Cubic Ca8Pd from first principles

Ca8Pd was derived from Ca8Rh (Fm-3m; itself a constructed crystal) by replacing Rh by Pd.

The geometry is from r2SCAN (our DFT code, 500 eV cutoff) under symmetry constraints. Values from the hybrid HSE06 (our DFT code), PBEsol (our DFT code) and the machine-learned potential PET-OMat-S follow a separate relaxation.

Computing times, on virtual CPUs of a shared AMD EPYC server
Method | k-points | One run
r2SCAN (our DFT code) | 5×5×5 | 32 s on 1 CPU
r2SCAN (VASP) | 5×5×5 | not given
PBEsol (our DFT code) | 5×5×5 | 14 s on 1 CPU
MS2 (GPAW) | 5×5×5 | not given
mBEEF (VASP) | 5×5×5 | not given
HISS (our DFT code) | 5×5×5 | 39 s on 8 CPUs
HSE06 (our DFT code) | 5×5×5 | 41 s on 6 CPUs
PET-OMat-S | n/a | under 1 s on 1 CPU
One run is the wall time to compute the 9-atom cell from scratch, at fixed geometry with those k-points, plus any analysis of its bands, orbitals and charges, which differs between methods.

HSE06 tends to make a metal's bands too wide and its moments too large, so a GGA is often nearer to measurement. The density of states is a broadened average over interpolated bands, and can be 20% or more from the value at the Fermi level itself.

The crystal is cubic (Fm-3m). Its primitive cell in POSCAR format:
Ca8Pd
1.0
0 5.6313 5.6313
5.6313 0 5.6313
5.6313 5.6313 0
Ca Pd
8 1
Direct
0.25 0.25 0.25
0.75 0.75 0.75
0.7494 0.2506 0.2506
0.2506 0.7494 0.7494
0.2506 0.7494 0.2506
0.7494 0.2506 0.7494
0.2506 0.2506 0.7494
0.7494 0.7494 0.2506
0 0 0

Property | r2SCAN | HSE06 | PBEsol | PET-OMat-S
Formation energy (eV/atom) | −0.175 | −0.187 | −0.161 | −0.168
Volume per atom (Å³) | 39.68 | 40.46 | 37.65 | 39.39
Bulk modulus (GPa) | 20 | 19 | 20 | 19
Density of states at E_F (states/eV per atom) | 0.86 | 0.72 | 0.98 | n/a
Shear modulus (GPa) | 10 | 10 | 10 | 9
Debye temperature from elasticity (K) | 222 | 223 | 217 | 204
Highest phonon at Γ (cm⁻¹) | n/a | 196 | 206 | 198

It has no band gap in r2SCAN. It has none in HISS or HSE06 either. With 7×7×7 k-points in place of 5×5×5, r2SCAN gives a density of states at E_F of 0.94 states/eV per atom.

At 0 K, PBEsol finds no imaginary vibration at the zone centre.